Relaxed surfaces of MoRu4Al3 (I4/mmm)

Miller indices refer to the conventional cell with roughly a = 4.2 Å, c = 12.0 Å. A slab's termination, or an adsorbate's site, needn't be the most stable one. Unless it was free, the lattice is the bulk crystal's, which may come from another functional.

A (100) slab (15 Al, 5 Mo and 20 Ru atoms), relaxed in r2SCAN:
40
Lattice="4.2574 0 0 0 12.0436 0 0 0 23.0947" pbc="T T F"
Al 0 2.981 7.234
Al 0 9.063 7.234
Ru 2.129 4.463 7.331
Al 0 6.022 7.26
Ru 2.129 7.58 7.331
Mo 0 0 7.381
Ru 2.129 1.517 7.4
Ru 2.129 10.526 7.4
Mo 2.129 6.022 9.299
Ru 0 1.509 9.435
Ru 0 4.505 9.411
Ru 0 7.539 9.411
Ru 0 10.535 9.435
Al 2.129 0 9.451
Al 2.129 3.019 9.453
Al 2.129 9.025 9.453
Mo 0 0 11.547
Ru 2.129 1.521 11.547
Al 0 3.082 11.547
Ru 2.129 4.534 11.547
Al 0 6.022 11.547
Ru 2.129 7.51 11.547
Al 0 8.961 11.547
Ru 2.129 10.523 11.547
Al 2.129 0 13.643
Al 2.129 3.019 13.641
Al 2.129 9.025 13.641
Ru 0 1.509 13.66
Ru 0 4.505 13.684
Ru 0 7.539 13.684
Ru 0 10.535 13.66
Mo 2.129 6.022 13.795
Mo 0 0 15.713
Ru 2.129 1.517 15.695
Ru 2.129 10.526 15.695
Ru 2.129 4.463 15.764
Al 0 6.022 15.835
Ru 2.129 7.58 15.764
Al 0 2.981 15.861
Al 0 9.063 15.861

A (100) slab with CO added as an adsorbate (30 Al, 1 C, 10 Mo, 1 O and 40 Ru atoms), relaxed in r2SCAN with the first 48 atoms held:
82
Lattice="8.5147 0 0 0 12.0436 0 0 0 23.0947" pbc="T T F"
Al 0 2.981 5.984
Al 4.257 2.981 5.984
Al 0 6.022 6.01
Al 4.257 6.022 6.01
Al 0 9.063 5.984
Al 4.257 9.063 5.984
Mo 0 0 6.131
Mo 4.257 0 6.131
Ru 2.129 1.517 6.15
Ru 6.386 1.517 6.15
Ru 2.129 4.463 6.081
Ru 6.386 4.463 6.081
Ru 2.129 7.58 6.081
Ru 6.386 7.58 6.081
Ru 2.129 10.526 6.15
Ru 6.386 10.526 6.15
Mo 2.129 6.022 8.049
Mo 6.386 6.022 8.049
Al 2.129 0 8.201
Al 6.386 0 8.201
Ru 0 1.509 8.185
Ru 4.257 1.509 8.185
Al 2.129 3.019 8.203
Al 6.386 3.019 8.203
Ru 0 4.505 8.161
Ru 4.257 4.505 8.161
Ru 0 7.539 8.161
Ru 4.257 7.539 8.161
Al 2.129 9.025 8.203
Al 6.386 9.025 8.203
Ru 0 10.535 8.185
Ru 4.257 10.535 8.185
Mo 0 0 10.297
Mo 4.257 0 10.297
Ru 2.129 1.521 10.297
Ru 6.386 1.521 10.297
Al 0 3.082 10.297
Al 4.257 3.082 10.297
Ru 2.129 4.534 10.297
Ru 6.386 4.534 10.297
Al 0 6.022 10.297
Al 4.257 6.022 10.297
Ru 2.129 7.51 10.297
Ru 6.386 7.51 10.297
Al 0 8.961 10.297
Al 4.257 8.961 10.297
Ru 2.129 10.523 10.297
Ru 6.386 10.523 10.297
Al 2.138 0 12.386
Al 6.385 0 12.391
Ru 0.015 1.494 12.433
Ru 4.244 1.49 12.44
Al 2.126 3.032 12.36
Al 6.384 3.01 12.381
Ru 4.259 4.516 12.417
Ru 8.513 4.509 12.423
Ru 4.259 7.528 12.417
Ru 8.513 7.535 12.423
Al 2.126 9.012 12.36
Al 6.384 9.034 12.381
Ru 0.015 10.55 12.433
Ru 4.244 10.554 12.44
Mo 2.123 6.022 12.531
Mo 6.387 6.022 12.533
Ru 6.357 1.52 14.442
Ru 2.133 1.575 14.416
Ru 2.133 10.468 14.416
Ru 6.357 10.523 14.442
Ru 2.136 4.489 14.501
Ru 6.391 4.459 14.5
Ru 2.136 7.554 14.501
Ru 6.391 7.585 14.5
Mo 8.428 0 14.583
Al 4.265 3.032 14.554
Al 8.514 3 14.568
Al 4.271 6.022 14.573
Al 8.507 6.022 14.579
Al 4.265 9.012 14.554
Al 8.514 9.043 14.568
Mo 4.374 0 14.66
C 1.839 0 15.62
O 2.91 0 16.337

A (100) slab with CO added as an adsorbate (30 Al, 1 C, 10 Mo, 1 O and 40 Ru atoms), relaxed in r2SCAN with the first 48 atoms held:
82
Lattice="8.5147 0 0 0 12.0436 0 0 0 23.0947" pbc="T T F"
Al 0 2.981 5.984
Al 4.257 2.981 5.984
Al 0 6.022 6.01
Al 4.257 6.022 6.01
Al 0 9.063 5.984
Al 4.257 9.063 5.984
Mo 0 0 6.131
Mo 4.257 0 6.131
Ru 2.129 1.517 6.15
Ru 6.386 1.517 6.15
Ru 2.129 4.463 6.081
Ru 6.386 4.463 6.081
Ru 2.129 7.58 6.081
Ru 6.386 7.58 6.081
Ru 2.129 10.526 6.15
Ru 6.386 10.526 6.15
Mo 2.129 6.022 8.049
Mo 6.386 6.022 8.049
Al 2.129 0 8.201
Al 6.386 0 8.201
Ru 0 1.509 8.185
Ru 4.257 1.509 8.185
Al 2.129 3.019 8.203
Al 6.386 3.019 8.203
Ru 0 4.505 8.161
Ru 4.257 4.505 8.161
Ru 0 7.539 8.161
Ru 4.257 7.539 8.161
Al 2.129 9.025 8.203
Al 6.386 9.025 8.203
Ru 0 10.535 8.185
Ru 4.257 10.535 8.185
Mo 0 0 10.297
Mo 4.257 0 10.297
Ru 2.129 1.521 10.297
Ru 6.386 1.521 10.297
Al 0 3.082 10.297
Al 4.257 3.082 10.297
Ru 2.129 4.534 10.297
Ru 6.386 4.534 10.297
Al 0 6.022 10.297
Al 4.257 6.022 10.297
Ru 2.129 7.51 10.297
Ru 6.386 7.51 10.297
Al 0 8.961 10.297
Al 4.257 8.961 10.297
Ru 2.129 10.523 10.297
Ru 6.386 10.523 10.297
Al 6.386 0.004 12.394
Ru 0.007 1.508 12.413
Ru 4.25 1.508 12.413
Al 2.129 3.01 12.396
Al 6.386 3.017 12.387
Ru 0.025 4.503 12.444
Ru 4.232 4.503 12.444
Ru 4.262 7.539 12.431
Ru 8.51 7.539 12.431
Al 2.129 9.032 12.399
Al 6.386 9.026 12.392
Ru 4.264 10.534 12.412
Ru 8.508 10.534 12.412
Al 2.129 12.034 12.394
Mo 6.386 6.025 12.548
Mo 2.129 6.059 12.503
Ru 6.386 1.52 14.444
Ru 2.129 10.513 14.444
Mo 4.26 0.003 14.459
Mo 8.512 0.003 14.459
Ru 2.129 1.486 14.462
Ru 6.386 4.464 14.486
Ru 2.129 7.556 14.508
Ru 6.386 7.567 14.509
Ru 6.386 10.526 14.452
Al 0.008 2.995 14.621
Al 4.25 2.994 14.621
Al 0.017 6 14.585
Al 4.24 6 14.585
Al 0.001 9.042 14.605
Al 4.256 9.042 14.605
Ru 2.129 4.429 14.683
C 2.126 4.403 16.562
O 2.126 4.413 17.714

A (100) slab with CO added as an adsorbate (30 Al, 1 C, 10 Mo, 1 O and 40 Ru atoms), relaxed in r2SCAN with the first 48 atoms held:
82
Lattice="8.5147 0 0 0 12.0436 0 0 0 23.0947" pbc="T T F"
Al 0 2.981 5.984
Al 4.257 2.981 5.984
Al 0 6.022 6.01
Al 4.257 6.022 6.01
Al 0 9.063 5.984
Al 4.257 9.063 5.984
Mo 0 0 6.131
Mo 4.257 0 6.131
Ru 2.129 1.517 6.15
Ru 6.386 1.517 6.15
Ru 2.129 4.463 6.081
Ru 6.386 4.463 6.081
Ru 2.129 7.58 6.081
Ru 6.386 7.58 6.081
Ru 2.129 10.526 6.15
Ru 6.386 10.526 6.15
Mo 2.129 6.022 8.049
Mo 6.386 6.022 8.049
Al 2.129 0 8.201
Al 6.386 0 8.201
Ru 0 1.509 8.185
Ru 4.257 1.509 8.185
Al 2.129 3.019 8.203
Al 6.386 3.019 8.203
Ru 0 4.505 8.161
Ru 4.257 4.505 8.161
Ru 0 7.539 8.161
Ru 4.257 7.539 8.161
Al 2.129 9.025 8.203
Al 6.386 9.025 8.203
Ru 0 10.535 8.185
Ru 4.257 10.535 8.185
Mo 0 0 10.297
Mo 4.257 0 10.297
Ru 2.129 1.521 10.297
Ru 6.386 1.521 10.297
Al 0 3.082 10.297
Al 4.257 3.082 10.297
Ru 2.129 4.534 10.297
Ru 6.386 4.534 10.297
Al 0 6.022 10.297
Al 4.257 6.022 10.297
Ru 2.129 7.51 10.297
Ru 6.386 7.51 10.297
Al 0 8.961 10.297
Al 4.257 8.961 10.297
Ru 2.129 10.523 10.297
Ru 6.386 10.523 10.297
Al 2.128 0 12.414
Al 6.388 0 12.375
Ru 0.007 1.506 12.415
Ru 4.251 1.499 12.424
Al 2.13 3.012 12.401
Al 6.386 3.025 12.371
Ru 0.001 4.51 12.424
Ru 4.254 4.507 12.429
Ru 0.001 7.534 12.424
Ru 4.254 7.536 12.429
Al 2.13 9.031 12.401
Al 6.386 9.019 12.371
Ru 0.007 10.537 12.415
Ru 4.251 10.545 12.424
Mo 2.13 6.022 12.53
Mo 6.385 6.022 12.545
Ru 6.409 1.553 14.426
Ru 6.409 10.491 14.426
Mo 4.399 0.001 14.524
Mo 8.406 0 14.5
Ru 2.104 1.499 14.49
Ru 6.382 4.45 14.502
Ru 2.123 4.485 14.513
Ru 2.123 7.558 14.514
Ru 6.382 7.594 14.502
Ru 2.105 10.545 14.49
Al 0.024 3.009 14.594
Al 4.23 2.994 14.582
Al 4.267 6.022 14.585
Al 8.498 6.022 14.573
Al 0.024 9.034 14.594
Al 4.23 9.05 14.582
C 2.71 0 15.842
O 2.316 -0.001 16.974

A (114) slab (15 Al, 5 Mo and 20 Ru atoms), relaxed in r2SCAN:
40
Lattice="6.0208 0 0 3.0104 8.5154 0 0 0 23.1294" pbc="T T F"
Al 3.01 2.109 7.17
Al 3.01 6.426 7.346
Al 6.021 6.364 7.283
Ru 1.499 0.018 7.356
Ru 4.522 0.018 7.356
Mo 6.021 2.234 7.407
Ru 1.542 4.245 7.385
Ru 4.479 4.245 7.385
Mo 3.01 0.001 9.351
Ru 1.515 2.149 9.43
Ru 4.506 2.149 9.43
Al 3.01 8.513 9.437
Al 3.01 4.243 9.464
Al 6.021 4.3 9.455
Ru 4.52 6.375 9.455
Ru 7.521 6.375 9.455
Al 6.021 2.114 11.521
Ru 1.512 0.017 11.563
Ru 4.509 0.017 11.563
Al 3.01 2.147 11.608
Ru 4.522 4.244 11.566
Ru 7.519 4.244 11.566
Mo 3.01 6.388 11.565
Al 6.021 6.388 11.565
Al 6.021 0.019 13.666
Ru 1.495 2.112 13.699
Ru 4.525 2.112 13.699
Al 3.01 4.264 13.693
Ru 4.52 6.401 13.674
Ru 7.521 6.401 13.674
Al 6.021 8.476 13.675
Mo 6.021 4.26 13.779
Ru 1.468 0.016 15.744
Ru 4.553 0.016 15.744
Mo 3.01 2.027 15.722
Ru 1.512 4.243 15.773
Ru 4.509 4.243 15.773
Al 3.01 6.351 15.783
Al 6.021 6.413 15.846
Al 6.021 2.152 15.96

A (114) slab with CO added as an adsorbate (15 Al, 1 C, 5 Mo, 1 O and 20 Ru atoms), relaxed in r2SCAN with the first 24 atoms held:
42
Lattice="6.0208 0 0 3.0104 8.5154 0 0 0 23.1294" pbc="T T F"
Al 3.01 2.109 5.92
Al 6.021 6.364 6.033
Ru 1.499 0.018 6.106
Ru 4.522 0.018 6.106
Ru 1.542 4.245 6.135
Ru 4.479 4.245 6.135
Al 3.01 6.426 6.096
Mo 6.021 2.234 6.157
Mo 3.01 0.001 8.101
Ru 1.515 2.149 8.18
Ru 4.506 2.149 8.18
Al 3.01 4.243 8.214
Al 6.021 4.3 8.205
Ru 4.52 6.375 8.205
Ru 7.521 6.375 8.205
Al 3.01 8.513 8.187
Ru 1.512 0.017 10.313
Ru 4.509 0.017 10.313
Al 6.021 2.114 10.271
Ru 4.522 4.244 10.316
Ru 7.519 4.244 10.316
Mo 3.01 6.388 10.315
Al 6.021 6.388 10.315
Al 3.01 2.147 10.358
Al 6.021 0.026 12.406
Ru 4.521 6.389 12.422
Ru 7.521 6.389 12.421
Al 6.021 8.482 12.418
Ru 1.504 2.128 12.464
Ru 4.518 2.129 12.464
Al 3.011 4.261 12.462
Mo 6.021 4.26 12.473
Ru 1.471 0.014 14.486
Ru 4.551 0.013 14.486
Al 3.01 6.393 14.489
Mo 3.011 1.949 14.555
Al 6.021 2.161 14.642
Ru 1.52 4.292 14.562
Ru 4.502 4.292 14.562
Al 6.021 6.431 14.564
C 3.009 3.533 15.923
O 3.008 4.012 17.014

A (114) slab with CO added as an adsorbate (15 Al, 1 C, 5 Mo, 1 O and 20 Ru atoms), relaxed in r2SCAN with the first 24 atoms held:
42
Lattice="6.0208 0 0 3.0104 8.5154 0 0 0 23.1294" pbc="T T F"
Al 3.01 2.109 5.92
Al 6.021 6.364 6.033
Ru 1.499 0.018 6.106
Ru 4.522 0.018 6.106
Ru 1.542 4.245 6.135
Ru 4.479 4.245 6.135
Al 3.01 6.426 6.096
Mo 6.021 2.234 6.157
Mo 3.01 0.001 8.101
Ru 1.515 2.149 8.18
Ru 4.506 2.149 8.18
Al 3.01 4.243 8.214
Al 6.021 4.3 8.205
Ru 4.52 6.375 8.205
Ru 7.521 6.375 8.205
Al 3.01 8.513 8.187
Ru 1.512 0.017 10.313
Ru 4.509 0.017 10.313
Al 6.021 2.114 10.271
Ru 4.522 4.244 10.316
Ru 7.519 4.244 10.316
Mo 3.01 6.388 10.315
Al 6.021 6.388 10.315
Al 3.01 2.147 10.358
Al 0.008 0.01 12.431
Ru 1.49 2.104 12.44
Al 3.009 4.26 12.439
Ru 4.522 6.396 12.422
Ru 7.529 6.398 12.443
Al 6.014 8.466 12.425
Ru 4.518 2.089 12.456
Mo 6.012 4.263 12.516
Mo 2.997 2.05 14.452
Ru 1.511 4.185 14.519
Ru 4.519 4.252 14.521
Al 3.001 6.328 14.537
Ru 4.499 8.511 14.487
Al 6.026 6.392 14.603
Al 6.002 2.118 14.681
Ru 7.553 8.494 14.659
C 7.65 8.294 16.52
O 7.7 8.195 17.668

A (114) slab with CO added as an adsorbate (15 Al, 1 C, 5 Mo, 1 O and 20 Ru atoms), relaxed in r2SCAN with the first 24 atoms held:
42
Lattice="6.0208 0 0 3.0104 8.5154 0 0 0 23.1294" pbc="T T F"
Al 3.01 2.109 5.92
Al 6.021 6.364 6.033
Ru 1.499 0.018 6.106
Ru 4.522 0.018 6.106
Ru 1.542 4.245 6.135
Ru 4.479 4.245 6.135
Al 3.01 6.426 6.096
Mo 6.021 2.234 6.157
Mo 3.01 0.001 8.101
Ru 1.515 2.149 8.18
Ru 4.506 2.149 8.18
Al 3.01 4.243 8.214
Al 6.021 4.3 8.205
Ru 4.52 6.375 8.205
Ru 7.521 6.375 8.205
Al 3.01 8.513 8.187
Ru 1.512 0.017 10.313
Ru 4.509 0.017 10.313
Al 6.021 2.114 10.271
Ru 4.522 4.244 10.316
Ru 7.519 4.244 10.316
Mo 3.01 6.388 10.315
Al 6.021 6.388 10.315
Al 3.01 2.147 10.358
Al 6.021 0.017 12.429
Al 3.011 4.273 12.431
Ru 4.523 6.398 12.411
Ru 7.519 6.398 12.411
Al 6.021 8.477 12.449
Ru 1.502 2.101 12.462
Ru 4.519 2.101 12.463
Mo 6.021 4.249 12.49
Mo 3.01 2.22 14.526
Ru 4.521 4.253 14.521
Ru 7.522 4.252 14.521
Al 3.01 6.363 14.509
Al 6.021 6.388 14.542
Ru 4.504 8.484 14.534
Ru 7.538 8.483 14.535
Al 6.021 2.112 14.653
C 3.011 0.602 15.889
O 3.01 0.227 17.023
